Relaxed point defects in GaIn4As5 (I-4m2)

Each is one defect in a periodic cell, named by the atoms that it adds and removes. Nearby atoms may have rearranged, and its site needn't be the most stable one. Unless it was free, the lattice is the bulk crystal's, which may come from another functional.

One As vacancy (As24Ga5In20, charge -3), relaxed in r2SCAN+rVV10:
49
Lattice="8.4662 4.2331 0 4.2331 -8.4662 0 2.1165 2.1165 -15.0404" pbc="T T T"
Ga 14.799 -2.093 -15.025
Ga 6.365 2.119 -15.038
Ga 10.583 2.088 -15.017
As 6.351 -4.228 -13.664
As 10.621 -4.213 -13.705
As 6.364 -0.019 -13.734
As 10.55 -0.043 -13.683
As 10.567 4.231 -13.717
In 4.237 -0.012 -12.183
In 8.517 -4.197 -12.101
In 8.431 -0.067 -12.073
In 12.658 -0.052 -12.096
In 8.495 4.27 -12.072
As 4.233 -2.11 -10.641
As 4.271 2.088 -10.649
As 8.474 2.103 -10.581
As 12.837 -2.107 -10.46
As 8.345 -2.147 -10.45
In 10.594 -2.121 -9.042
In 6.348 2.064 -9.02
In 10.613 2.16 -9.026
In 6.605 -5.788 -8.845
In 6.119 -2.71 -8.82
As 6.356 -0.187 -7.585
As 2.119 0.181 -7.589
As 10.377 -4.261 -7.461
As 10.795 0.019 -7.461
In 7.863 -4.493 -6.224
In 4.825 -3.976 -6.2
In 4.238 0.006 -5.98
In 8.519 -0.049 -6.046
In 8.417 4.289 -6.05
As 4.255 -6.211 -4.575
As 8.433 -2.26 -4.591
As 8.473 2.119 -4.489
As 4.205 -2.097 -4.393
As 4.249 2.111 -4.399
In 6.309 -6.403 -2.951
In 6.385 -2.083 -2.952
In 10.572 -2.117 -3.042
In 2.089 -2.122 -2.882
In 6.378 2.122 -2.903
As 6.342 -4.248 -1.386
As 10.592 -4.195 -1.366
As 2.098 0 -1.31
As 6.375 -0.002 -1.324
As 10.562 -0.041 -1.348
Ga 4.237 -4.264 -0.025
Ga 8.453 -4.238 -0.043

One As vacancy (As24Ga5In20, charge +1), relaxed in r2SCAN+rVV10:
49
Lattice="8.4662 4.2331 0 4.2331 -8.4662 0 2.1165 2.1165 -15.0404" pbc="T T T"
Ga 6.339 -2.127 -15.038
Ga 6.361 2.117 -15.034
Ga 10.566 2.099 -15.036
As 6.351 -4.249 -13.715
As 10.622 -4.217 -13.708
As 6.322 0.005 -13.695
As 10.554 -0.019 -13.696
As 10.604 4.22 -13.703
In 8.49 -4.228 -12.171
In 12.685 -0.01 -12.16
In 4.23 -0.005 -12.089
In 8.423 -0.035 -12.121
In 8.508 4.246 -12.128
As 4.271 -2.159 -10.56
As 12.738 -2.084 -10.552
As 8.456 2.111 -10.61
As 4.171 2.158 -10.561
As 8.423 -2.174 -10.549
In 10.581 -2.118 -9.081
In 6.331 2.04 -9.093
In 10.578 2.186 -9.091
In 6.337 -6.073 -8.907
In 6.34 -2.413 -8.907
As 10.521 -4.278 -7.551
As 10.663 0.039 -7.559
As 6.383 -0.127 -7.536
As 2.094 0.109 -7.523
In 8.358 -4.255 -6.057
In 4.431 -4.219 -6.141
In 4.244 -0.016 -5.987
In 8.522 0.002 -5.993
In 8.429 4.231 -5.975
As 4.266 -6.301 -4.512
As 4.281 -2.159 -4.48
As 8.43 -2.137 -4.483
As 4.189 2.115 -4.465
As 8.466 2.111 -4.445
In 10.588 -2.117 -2.959
In 6.327 -6.365 -2.884
In 2.132 -2.161 -2.917
In 6.354 -2.113 -2.879
In 6.339 2.145 -2.915
As 10.6 -4.213 -1.356
As 2.143 -0.028 -1.351
As 6.345 -4.237 -1.325
As 6.34 0.018 -1.347
As 10.567 -0.031 -1.345
Ga 8.474 -4.223 -0.014
Ga 0.024 -0.012 -0.014

One As vacancy (As24Ga5In20, charge -1), relaxed in r2SCAN+rVV10:
49
Lattice="8.4662 4.2331 0 4.2331 -8.4662 0 2.1165 2.1165 -15.0404" pbc="T T T"
Ga 6.368 2.124 -15.02
Ga 10.555 2.065 -15.004
As 6.354 -4.243 -13.703
As 10.636 -4.19 -13.665
As 6.321 -0.02 -13.718
As 10.594 4.237 -13.724
As 10.562 -0.059 -13.628
In 8.473 -4.189 -12.113
In 8.389 -0.126 -12.074
In 12.722 -0.057 -12.086
In 4.224 0.002 -12.121
In 8.544 4.326 -12.071
As 8.475 2.102 -10.675
As 4.265 -2.131 -10.59
As 4.235 2.136 -10.588
As 8.289 -2.197 -10.387
As 12.922 -2.064 -10.382
In 10.605 -2.122 -9.111
In 6.399 2.133 -9.106
In 10.563 2.098 -9.116
In 6.671 -6.123 -8.618
In 6.064 -2.338 -8.631
As 10.574 -4.234 -7.536
As 2.137 -0.042 -7.5
As 6.335 0.042 -7.495
As 10.606 -0.002 -7.546
In 8.187 -4.562 -6.421
In 4.526 -3.903 -6.43
In 8.477 -0.025 -5.976
In 8.469 4.268 -5.969
In 4.231 -0.001 -5.884
As 4.289 -6.125 -4.677
As 8.377 -2.328 -4.679
As 4.238 -2.172 -4.423
As 8.468 2.116 -4.428
As 4.21 2.163 -4.421
In 10.561 -2.133 -3.138
In 6.279 -6.332 -2.951
In 2.108 -2.153 -2.868
In 6.394 -2.143 -2.944
In 6.349 2.127 -2.885
As 10.596 -4.171 -1.395
As 10.527 -0.09 -1.379
As 2.136 0.019 -1.356
As 6.338 -4.239 -1.328
As 6.356 -0.027 -1.341
Ga 4.194 -4.268 -0.032
Ga 8.47 -4.226 -0.013
Ga 0.012 0.009 -0.033

One As vacancy (As24Ga5In20, charge +2, atomic moments summing to 0.4 μB), relaxed in r2SCAN+rVV10:
49
Lattice="8.4662 4.2331 0 4.2331 -8.4662 0 2.1165 2.1165 -15.0404" pbc="T T T"
Ga 6.362 2.113 -15.035
As 6.348 -4.241 -13.741
As 10.61 -4.227 -13.73
As 6.348 0.002 -13.706
As 10.573 -0.012 -13.73
As 10.578 4.225 -13.714
In 8.476 -4.241 -12.226
In 4.227 0.003 -12.169
In 8.466 -0.006 -12.164
In 12.695 -0.012 -12.209
In 8.476 4.227 -12.155
As 8.51 -2.161 -10.631
As 4.186 -2.143 -10.631
As 12.674 -2.092 -10.611
As 4.251 2.146 -10.618
As 8.464 2.109 -10.615
In 6.348 -6.417 -9.155
In 6.349 -1.985 -9.23
In 6.358 2.058 -9.082
In 10.559 2.172 -9.071
In 10.585 -2.12 -9.049
As 10.521 -4.27 -7.548
As 6.385 -0.058 -7.492
As 10.653 0.029 -7.549
As 2.085 0.052 -7.485
In 4.236 -0.02 -5.987
In 8.537 -0.003 -5.97
In 8.403 4.213 -5.967
In 8.531 -4.262 -5.868
In 4.201 -4.241 -5.894
As 4.259 -6.379 -4.43
As 4.274 -2.108 -4.42
As 8.447 -2.106 -4.426
As 4.203 2.064 -4.413
As 8.468 2.104 -4.435
In 2.114 -2.13 -2.887
In 10.588 -2.115 -2.884
In 6.357 2.114 -2.884
In 6.34 -6.37 -2.836
In 6.363 -2.117 -2.839
As 6.348 -4.24 -1.315
As 10.59 -4.236 -1.343
As 2.129 -0.025 -1.313
As 6.349 0.006 -1.321
As 10.573 -0.004 -1.33
Ga 4.224 -4.228 -0.004
Ga 8.474 -4.233 -0.017
Ga 8.461 -0.005 0.001
Ga 8.468 4.217 -0.01

One As vacancy (As24Ga5In20, charge -2, atomic moments summing to 0.6 μB), relaxed in r2SCAN+rVV10:
49
Lattice="8.4662 4.2331 0 4.2331 -8.4662 0 2.1165 2.1165 -15.0404" pbc="T T T"
Ga 6.366 2.12 -15.028
Ga 10.571 2.078 -15.012
As 6.351 -4.237 -13.684
As 10.631 -4.203 -13.687
As 6.343 -0.023 -13.726
As 10.555 -0.05 -13.659
As 10.581 4.233 -13.717
In 8.496 -4.193 -12.112
In 8.409 -0.093 -12.073
In 12.687 -0.053 -12.094
In 4.23 -0.005 -12.15
In 8.519 4.296 -12.07
As 4.247 -2.123 -10.616
As 4.261 2.116 -10.622
As 8.474 2.103 -10.621
As 8.325 -2.173 -10.422
As 12.875 -2.083 -10.424
In 10.601 -2.121 -9.066
In 6.373 2.106 -9.054
In 10.589 2.125 -9.064
In 6.63 -5.95 -8.739
In 6.104 -2.533 -8.727
As 6.349 -0.081 -7.551
As 2.124 0.076 -7.552
As 10.456 -4.245 -7.485
As 10.717 0.01 -7.491
In 7.989 -4.52 -6.328
In 4.703 -3.943 -6.312
In 8.5 -0.036 -6.016
In 8.44 4.278 -6.011
In 4.235 0.004 -5.941
As 4.276 -6.172 -4.622
As 8.401 -2.291 -4.634
As 8.47 2.117 -4.461
As 4.223 -2.127 -4.407
As 4.226 2.136 -4.413
In 10.567 -2.128 -3.092
In 6.295 -6.371 -2.947
In 2.097 -2.138 -2.877
In 6.389 -2.11 -2.945
In 6.362 2.123 -2.896
As 6.34 -4.243 -1.357
As 10.595 -4.185 -1.381
As 10.545 -0.066 -1.366
As 2.116 0.006 -1.331
As 6.365 -0.013 -1.331
Ga 4.23 -8.453 -0.007
Ga 4.215 -4.268 -0.031
Ga 8.462 -4.233 -0.029

One As vacancy (As24Ga5In20, charge -4, atomic moments summing to 0.5 μB), relaxed in r2SCAN+rVV10:
49
Lattice="8.4662 4.2331 0 4.2331 -8.4662 0 2.1165 2.1165 -15.0404" pbc="T T T"
Ga 14.804 -2.107 -15.027
Ga 10.59 2.097 -15.037
As 6.354 -4.234 -13.671
As 10.597 -4.23 -13.703
As 6.354 -0.012 -13.716
As 10.574 -0.024 -13.695
As 10.583 4.223 -13.708
In 8.502 -4.225 -12.08
In 8.453 -0.052 -12.1
In 4.238 -0.015 -12.123
In 12.674 -0.027 -12.085
In 8.482 4.264 -12.093
As 4.302 -2.122 -10.579
As 4.2 2.092 -10.583
As 8.479 2.105 -10.59
As 8.363 -2.129 -10.495
As 12.821 -2.117 -10.501
In 10.593 -2.123 -9.069
In 6.338 2.098 -9.029
In 10.626 2.116 -9.025
In 6.47 -5.788 -8.742
In 6.254 -2.698 -8.726
As 6.345 -0.127 -7.583
As 2.128 0.121 -7.593
As 10.44 -4.238 -7.47
As 10.735 -0.013 -7.459
In 7.881 -4.338 -6.324
In 4.815 -4.132 -6.301
In 4.233 0.009 -5.975
In 8.482 -0.037 -6.035
In 8.452 4.277 -6.043
As 4.24 -6.245 -4.531
As 4.214 -2.161 -4.466
As 8.443 -2.227 -4.544
As 8.469 2.12 -4.469
As 4.232 2.179 -4.469
In 6.332 -6.389 -2.961
In 6.353 -2.088 -2.964
In 10.569 -2.123 -3
In 2.124 -2.116 -2.914
In 6.336 2.119 -2.929
As 6.341 -4.242 -1.374
As 10.582 -4.219 -1.351
As 2.106 0.001 -1.325
As 6.362 -0.001 -1.333
As 10.579 -0.022 -1.347
Ga 4.24 -4.255 -0.009
Ga 8.45 -4.243 -0.029
Ga 4.24 -0.004 0

One Ga vacancy (As25Ga4In20, charge -3), relaxed in r2SCAN+rVV10:
49
Lattice="8.4662 4.2331 0 4.2331 -8.4662 0 2.1165 2.1165 -15.0404" pbc="T T T"
Ga 10.599 2.132 -14.956
Ga 6.331 -2.124 -14.95
As 6.344 -4.355 -13.916
As 10.584 4.362 -13.917
As 10.583 -4.232 -13.715
As 10.585 -0.044 -13.717
As 6.351 0.05 -13.712
In 8.366 -4.213 -12.277
In 4.132 -0.012 -12.261
In 12.799 0.018 -12.257
In 8.564 4.215 -12.273
In 8.469 0 -12.169
As 12.708 -2.119 -10.661
As 4.217 2.125 -10.665
As 4.23 -2.113 -10.634
As 8.465 -2.137 -10.618
As 8.472 2.136 -10.618
In 6.347 -6.349 -9.105
In 6.342 -2.11 -9.083
In 10.604 -2.123 -9.102
In 6.326 2.124 -9.11
In 10.593 2.113 -9.076
As 6.335 -4.236 -7.516
As 10.584 -4.235 -7.523
As 2.116 0.008 -7.516
As 6.355 0.014 -7.52
As 10.586 -0.01 -7.513
In 8.458 -4.232 -5.961
In 4.238 0.003 -5.953
In 4.228 -4.26 -5.93
In 8.469 0.026 -5.937
In 8.465 4.231 -5.94
As 4.227 -6.367 -4.369
As 4.212 -2.119 -4.414
As 8.489 -2.113 -4.416
As 4.235 2.121 -4.406
As 8.472 2.13 -4.373
In 6.351 -2.116 -2.873
In 6.369 -6.454 -2.786
In 10.567 -2.212 -2.758
In 2.131 -2.015 -2.761
In 6.33 2.225 -2.784
As 6.307 -4.235 -1.332
As 6.392 0.005 -1.335
As 10.584 0.004 -1.315
As 10.704 -4.239 -1.118
As 1.997 0.008 -1.12
Ga 8.475 -4.259 -0.091
Ga 4.224 0.031 -0.091

One Ga vacancy (As25Ga4In20, charge -2, atomic moments summing to 0.6 μB), loosely relaxed in r2SCAN+rVV10:
49
Lattice="8.4662 4.2331 0 4.2331 -8.4662 0 2.1165 2.1165 -15.0404" pbc="T T T"
Ga 6.345 -2.12 -14.994
Ga 10.597 2.135 -14.944
As 6.334 -4.337 -13.902
As 10.572 4.374 -13.917
As 10.593 -4.242 -13.723
As 6.351 0.032 -13.712
As 10.568 -0.037 -13.703
In 8.404 -4.257 -12.275
In 4.134 -0.011 -12.272
In 8.557 4.212 -12.263
In 8.456 -0.004 -12.154
In 12.763 -0.008 -12.247
As 4.234 -2.117 -10.653
As 12.702 -2.128 -10.651
As 4.208 2.107 -10.656
As 8.44 -2.157 -10.634
As 8.466 2.137 -10.617
In 6.339 -6.348 -9.093
In 6.331 -2.12 -9.079
In 10.583 -2.134 -9.11
In 6.324 2.119 -9.105
In 10.595 2.108 -9.086
As 6.329 -4.235 -7.504
As 10.577 -4.236 -7.525
As 2.128 0.004 -7.517
As 6.351 0.012 -7.518
As 10.579 -0.01 -7.524
In 8.456 -4.235 -5.956
In 8.465 4.236 -5.957
In 4.213 -4.254 -5.931
In 4.24 0.007 -5.945
In 8.469 0.017 -5.947
As 4.239 -6.364 -4.376
As 4.207 -2.108 -4.402
As 8.496 -2.111 -4.412
As 4.264 2.13 -4.385
As 8.482 2.137 -4.384
In 6.355 -2.103 -2.883
In 6.377 -6.443 -2.794
In 10.583 -2.183 -2.773
In 2.117 -2.014 -2.765
In 6.373 2.211 -2.78
As 6.331 -4.221 -1.345
As 6.395 0.007 -1.327
As 10.579 0.019 -1.313
As 10.705 -4.207 -1.114
As 2.002 0.025 -1.12
Ga 8.476 -4.249 -0.065
Ga 4.23 0.016 -0.09

One In vacancy (As25Ga5In19, charge -3), loosely relaxed in r2SCAN+rVV10:
49
Lattice="8.4662 4.2331 0 4.2331 -8.4662 0 2.1165 2.1165 -15.0404" pbc="T T T"
Ga 6.336 -2.132 -15.003
Ga 10.556 -2.124 -15.014
Ga 2.116 2.111 -15.011
Ga 6.369 2.12 -15.013
Ga 10.593 2.117 -15.004
As 6.347 -4.243 -13.666
As 10.586 -4.235 -13.66
As 6.333 0.001 -13.676
As 10.603 -0.013 -13.67
As 10.588 4.228 -13.672
In 8.465 -0.008 -12.11
In 8.469 -4.368 -12.044
In 12.705 -0.119 -12.022
In 4.234 0.105 -12.032
In 8.47 4.357 -12.043
As 4.238 -2.12 -10.594
As 8.482 -2.146 -10.589
As 8.45 2.133 -10.592
As 13.067 -2.122 -10.363
As 3.874 2.105 -10.373
In 10.72 -2.128 -9.163
In 6.214 2.121 -9.163
In 6.352 -2.252 -8.97
In 10.583 2.248 -8.98
As 6.343 -4.599 -7.757
As 2.119 0.364 -7.772
As 10.601 0.005 -7.55
As 10.579 -4.236 -7.533
As 6.334 -0.008 -7.544
In 4.351 -4.234 -6.09
In 8.346 -4.233 -6.112
In 4.108 0.005 -6.095
In 8.585 4.234 -6.121
In 8.471 0.002 -6.018
As 4.228 -6.357 -4.471
As 4.227 -2.114 -4.482
As 8.455 -2.14 -4.464
As 4.227 2.122 -4.472
As 8.482 2.143 -4.463
In 6.343 -6.348 -2.921
In 2.128 -2.123 -2.904
In 6.335 -2.102 -2.918
In 10.586 -2.133 -2.919
In 6.343 2.129 -2.927
As 6.326 -4.227 -1.33
As 10.571 -4.239 -1.321
As 2.128 0.004 -1.325
As 6.365 0.009 -1.333
As 10.58 -0.013 -1.332

One In vacancy (As25Ga5In19, charge -2, atomic moments summing to 0.6 μB), relaxed in r2SCAN+rVV10:
49
Lattice="8.4662 4.2331 0 4.2331 -8.4662 0 2.1165 2.1165 -15.0404" pbc="T T T"
Ga 6.34 -2.136 -15.003
Ga 10.567 -2.122 -15.01
Ga 2.121 2.116 -15.004
Ga 6.372 2.122 -15.009
Ga 10.595 2.123 -15.002
As 6.357 -4.235 -13.656
As 10.598 -4.227 -13.66
As 6.344 0.002 -13.683
As 10.602 -0.003 -13.676
As 10.597 4.237 -13.662
In 8.486 -4.374 -12.057
In 8.47 -0.007 -12.116
In 8.486 4.349 -12.052
In 12.697 -0.113 -12.045
In 4.255 0.124 -12.045
As 8.49 -2.151 -10.593
As 4.223 -2.107 -10.614
As 8.455 2.14 -10.589
As 13.032 -2.102 -10.381
As 3.877 2.114 -10.388
In 10.71 -2.117 -9.152
In 6.212 2.102 -9.177
In 6.34 -2.249 -9.034
In 10.583 2.258 -8.999
As 6.323 -4.549 -7.71
As 2.12 0.36 -7.733
As 6.311 -0.031 -7.554
As 10.588 -4.249 -7.548
As 10.591 0.02 -7.549
In 8.382 -4.271 -6.105
In 4.312 -4.246 -6.065
In 4.107 -0.016 -6.083
In 8.578 4.225 -6.106
In 8.451 -0.002 -6.035
As 4.218 -6.368 -4.463
As 4.232 -2.121 -4.468
As 8.447 -2.146 -4.481
As 4.239 2.102 -4.464
As 8.479 2.128 -4.463
In 6.344 -6.345 -2.92
In 2.125 -2.122 -2.899
In 6.343 -2.109 -2.91
In 10.569 -2.135 -2.918
In 6.353 2.129 -2.915
As 6.337 -4.229 -1.321
As 10.579 -4.233 -1.313
As 2.13 0.011 -1.321
As 6.368 0.008 -1.324
As 10.579 -0.009 -1.325

One interstitial As atom (As26Ga5In20, charge +1), relaxed in r2SCAN+rVV10:
51
Lattice="8.4662 4.2331 0 4.2331 -8.4662 0 2.1165 2.1165 -15.0404" pbc="T T T"
Ga 6.299 -1.88 -14.976
Ga 2.904 1.484 -15.02
Ga 10.704 2.008 -15.02
Ga 6.649 2.162 -14.967
Ga 10.388 -2.059 -14.95
As 10.587 -4.191 -13.718
As 6.184 -3.905 -13.56
As 10.542 -0.008 -13.62
As 6.392 0.14 -13.607
As 10.684 3.988 -13.552
In 8.456 -4.261 -12.184
In 8.446 4.295 -12.141
In 4.331 -0.043 -12.003
In 8.469 0.031 -12.028
In 12.573 0.016 -11.992
As 8.449 -2.147 -10.596
As 4.214 2.14 -10.597
As 8.488 2.19 -10.565
As 4.254 -2.12 -10.461
As 12.691 -2.123 -10.537
In 6.342 2.197 -9.072
In 6.358 -6.342 -9.036
In 6.395 -2.112 -8.965
In 10.54 -2.108 -9.02
In 10.575 2.181 -8.974
As 6.38 -4.256 -7.489
As 10.562 -4.21 -7.468
As 10.558 0.026 -7.493
As 6.304 0.086 -7.538
As 2.127 0.057 -7.446
In 4.249 -4.253 -6.003
In 8.404 0.132 -6.008
In 8.457 4.299 -5.962
In 8.461 -4.259 -5.915
In 4.246 0.091 -5.907
As 8.311 -2.028 -4.556
As 4.274 -2.119 -4.501
As 4.202 -6.324 -4.391
As 8.45 2.204 -4.387
As 4.194 2.159 -4.281
In 10.403 -2.005 -3.074
In 2.177 -2.211 -2.994
In 6.316 -2.098 -2.872
In 6.369 2.161 -2.803
In 6.242 -6.384 -2.739
As 10.188 -4.06 -1.417
As 2.63 -0.146 -1.42
As 6.238 -4.191 -1.278
As 6.536 0.012 -1.301
As 10.61 -0.003 -1.342
As 3.785 -7.213 -0.649

One interstitial As atom (As26Ga5In20, charge -1), loosely relaxed in r2SCAN+rVV10:
51
Lattice="8.4662 4.2331 0 4.2331 -8.4662 0 2.1165 2.1165 -15.0404" pbc="T T T"
As 10.603 -4.175 -13.767
As 10.563 -0.062 -13.752
As 6.334 0.185 -13.79
As 10.602 4.035 -13.789
As 6.372 -5.526 -13.142
As 6.324 -2.978 -13.124
In 4.233 0.002 -12.191
In 8.423 -0.035 -12.178
In 8.505 4.285 -12.188
In 8.562 -4.284 -12.146
In 12.597 0.068 -12.117
As 8.543 -2.127 -10.561
As 12.628 -2.096 -10.558
As 8.456 2.125 -10.646
As 4.137 -2.049 -10.514
As 4.335 2.073 -10.54
In 6.362 -6.349 -9.137
In 6.355 -2.118 -9.125
In 6.411 2.069 -9.004
In 10.506 2.18 -9.016
In 10.581 -2.103 -8.949
As 6.361 -4.24 -7.58
As 10.584 -4.262 -7.486
As 6.398 -0.056 -7.501
As 10.576 0.05 -7.486
As 2.068 0.06 -7.506
In 8.444 -4.255 -6.008
In 4.265 -4.211 -6.036
In 4.229 -0.008 -6.048
In 8.447 4.259 -5.958
In 8.484 -0.013 -5.946
As 4.228 -6.309 -4.469
As 4.255 -2.115 -4.49
As 8.481 -2.146 -4.453
As 4.216 2.091 -4.484
As 8.448 2.13 -4.453
In 2.127 -2.137 -2.982
In 6.338 -6.345 -2.947
In 6.355 -2.101 -2.944
In 10.596 -2.132 -2.933
In 6.322 2.1 -2.945
As 10.576 -4.26 -1.408
As 6.363 -4.221 -1.411
As 2.157 -0.02 -1.446
As 6.354 -0.004 -1.384
As 10.555 -0.004 -1.42
Ga 4.217 -4.01 -0.17
Ga 8.506 3.99 -0.193
Ga 8.47 -4.23 -0.062
Ga 4.237 0.112 -0.057
Ga 8.467 -0.123 -0.048

One interstitial As atom (As26Ga5In20, charge -3), loosely relaxed in r2SCAN+rVV10:
51
Lattice="8.4662 4.2331 0 4.2331 -8.4662 0 2.1165 2.1165 -15.0404" pbc="T T T"
Ga 10.547 6.262 -15.009
Ga 6.368 1.98 -14.85
As 6.366 -0.566 -14.059
As 10.567 -3.824 -13.96
As 6.341 -4.409 -13.682
As 10.539 0.197 -13.686
As 10.596 4.225 -13.655
As 6.473 2.045 -12.452
In 4.458 0.083 -12.28
In 8.293 0.07 -12.257
In 8.596 -4.231 -12.232
In 8.327 4.119 -12.202
In 12.668 0.028 -12.115
As 8.483 -2.069 -10.658
As 12.626 -2.155 -10.623
As 4.285 -2.03 -10.606
As 4.066 2.169 -10.488
As 8.758 2.118 -10.38
In 6.4 2.171 -9.192
In 6.404 -2.1 -9.1
In 10.548 -2.036 -9.057
In 6.213 -6.307 -8.991
In 10.78 2.211 -8.848
As 6.383 0.05 -7.574
As 6.269 -4.172 -7.483
As 10.572 -4.209 -7.54
As 10.65 0.016 -7.408
As 2.129 0.1 -7.365
In 8.434 -4.236 -6.035
In 4.32 0.047 -5.984
In 8.457 0.042 -5.975
In 8.417 4.212 -5.939
In 4.255 -4.225 -5.834
As 8.368 -2.126 -4.492
As 4.289 -6.386 -4.377
As 4.179 -2.04 -4.411
As 4.301 2.135 -4.443
As 8.436 2.117 -4.356
In 10.52 -2.179 -3.025
In 6.456 -6.457 -2.869
In 6.276 -2.099 -2.866
In 2.11 -2.111 -2.81
In 6.317 2.127 -2.783
As 6.34 -4.282 -1.461
As 10.492 -0.117 -1.457
As 10.578 -4.165 -1.341
As 6.314 -0.014 -1.266
As 2.143 -0.038 -1.215
Ga 4.178 -4.664 -0.224
Ga 8.409 -3.898 -0.068
Ga 8.473 0.09 -0.004

One interstitial As atom (As26Ga5In20, charge -2, atomic moments summing to 0.6 μB), loosely relaxed in r2SCAN+rVV10:
51
Lattice="8.4662 4.2331 0 4.2331 -8.4662 0 2.1165 2.1165 -15.0404" pbc="T T T"
Ga 6.371 1.948 -14.993
Ga 10.558 6.266 -15.028
As 10.542 -3.864 -13.952
As 6.379 -0.511 -13.985
As 6.332 -4.431 -13.655
As 10.57 0.221 -13.66
As 10.59 4.228 -13.684
As 6.448 2.061 -12.632
In 4.389 0.054 -12.263
In 8.561 -4.207 -12.221
In 8.356 0.07 -12.225
In 8.35 4.18 -12.234
In 12.679 0.026 -12.075
As 12.651 -2.155 -10.6
As 8.471 -2.071 -10.635
As 4.264 -2.036 -10.582
As 4.115 2.156 -10.525
As 8.666 2.141 -10.444
In 6.385 -2.095 -9.072
In 10.553 -2.072 -9.052
In 6.378 2.157 -9.139
In 6.268 -6.319 -8.994
In 10.704 2.187 -8.885
As 6.289 -4.185 -7.487
As 10.578 -4.218 -7.519
As 6.372 0.042 -7.543
As 10.624 0.002 -7.436
As 2.127 0.073 -7.387
In 8.442 -4.231 -6.018
In 4.297 0.038 -5.968
In 8.457 0.03 -5.965
In 4.241 -4.233 -5.876
In 8.434 4.222 -5.932
As 8.393 -2.127 -4.469
As 4.276 -6.368 -4.378
As 4.195 -2.068 -4.419
As 4.278 2.139 -4.436
As 8.438 2.116 -4.368
In 10.535 -2.155 -2.986
In 6.433 -6.409 -2.863
In 6.292 -2.128 -2.876
In 2.113 -2.12 -2.843
In 6.314 2.138 -2.81
As 6.356 -4.266 -1.385
As 10.534 -0.084 -1.413
As 10.578 -4.172 -1.333
As 2.128 -0.035 -1.268
As 6.34 -0.017 -1.313
Ga 4.198 -4.66 -0.14
Ga 8.453 -3.882 -0.006
Ga 8.474 0.089 -0.018

One interstitial In atom (As25Ga5In21, charge +3), relaxed in r2SCAN+rVV10:
51
Lattice="8.4662 4.2331 0 4.2331 -8.4662 0 2.1165 2.1165 -15.0404" pbc="T T T"
As 6.317 -4.27 -13.757
As 10.596 -4.206 -13.758
As 6.346 -0.017 -13.757
As 10.626 0.032 -13.764
As 10.588 4.234 -13.815
In 8.358 -4.129 -12.177
In 4.111 -0.113 -12.174
In 8.588 -0.111 -12.184
In 12.702 -0.006 -12.18
In 8.595 4.345 -12.176
In 6.349 2.116 -12.12
As 4.228 -2.159 -10.609
As 8.461 -2.117 -10.556
As 12.704 -2.079 -10.604
As 4.187 2.098 -10.584
As 8.516 2.121 -10.597
In 10.597 -2.121 -9.055
In 6.325 -2.104 -9.048
In 6.231 -6.318 -8.937
In 6.354 2.115 -8.886
In 10.701 2.1 -8.94
As 6.356 -4.189 -7.489
As 10.591 -4.188 -7.484
As 2.118 0.003 -7.486
As 6.352 -0.039 -7.472
As 10.566 -0.034 -7.497
In 4.225 -4.233 -5.963
In 8.474 -4.214 -5.954
In 4.235 0.014 -5.94
In 8.466 -0.006 -5.937
In 8.464 4.227 -5.937
As 4.223 -6.341 -4.43
As 4.232 -2.118 -4.439
As 8.471 -2.115 -4.411
As 4.229 2.138 -4.435
As 8.469 2.112 -4.424
In 6.344 -6.336 -2.927
In 2.126 -2.109 -2.92
In 6.342 -2.111 -2.922
In 10.585 -2.105 -2.896
In 6.342 2.12 -2.926
As 10.596 -4.242 -1.362
As 2.098 0.016 -1.384
As 6.369 0.003 -1.38
As 10.572 0.022 -1.353
As 6.346 -4.225 -1.345
Ga 4.234 0.009 -0.173
Ga 4.22 -4.363 -0.105
Ga 8.479 -4.108 -0.112
Ga 8.458 0.001 -0.06
Ga 8.474 4.232 -0.065

In in place of one As atom (As24Ga5In21, charge -2), loosely relaxed in r2SCAN+rVV10:
50
Lattice="8.4662 4.2331 0 4.2331 -8.4662 0 2.1165 2.1165 -15.0404" pbc="T T T"
Ga 10.59 2.053 -15.038
In 6.346 -4.239 -13.752
As 10.637 -4.202 -13.701
As 10.537 -0.035 -13.695
As 6.325 0.073 -13.748
As 10.61 4.154 -13.745
In 4.235 0.009 -12.164
In 8.417 -0.006 -12.174
In 8.517 4.254 -12.169
In 8.49 -4.214 -12.145
In 12.681 -0.005 -12.132
As 4.191 -2.093 -10.579
As 8.508 -2.091 -10.57
As 12.653 -2.132 -10.56
As 4.28 2.114 -10.584
As 8.463 2.12 -10.615
In 6.359 -6.356 -9.107
In 6.346 -2.118 -9.102
In 10.564 2.154 -9.054
In 10.575 -2.12 -9.001
In 6.366 2.079 -9.045
As 10.559 -4.261 -7.495
As 6.363 -4.241 -7.546
As 2.081 0.027 -7.505
As 6.367 -0.033 -7.498
As 10.612 0.031 -7.505
In 4.268 -4.239 -5.981
In 8.447 -4.248 -5.959
In 4.219 -0.015 -6
In 8.494 0.004 -5.98
In 8.437 4.258 -5.961
As 4.267 -2.125 -4.455
As 8.441 2.129 -4.452
As 4.229 -6.335 -4.41
As 8.512 -2.108 -4.446
As 4.182 2.087 -4.445
In 2.119 -2.117 -2.947
In 6.392 -2.089 -2.916
In 6.307 2.099 -2.919
In 6.332 -6.347 -2.836
In 10.593 -2.119 -2.837
As 10.576 -4.287 -1.363
As 6.367 -4.175 -1.364
As 2.143 -0.048 -1.366
As 10.566 0.044 -1.366
As 6.355 0.005 -1.335
Ga 4.235 -4.173 -0.011
Ga 8.472 -4.232 -0.02
Ga 4.236 0.058 0.001
Ga 8.476 4.162 -0.009
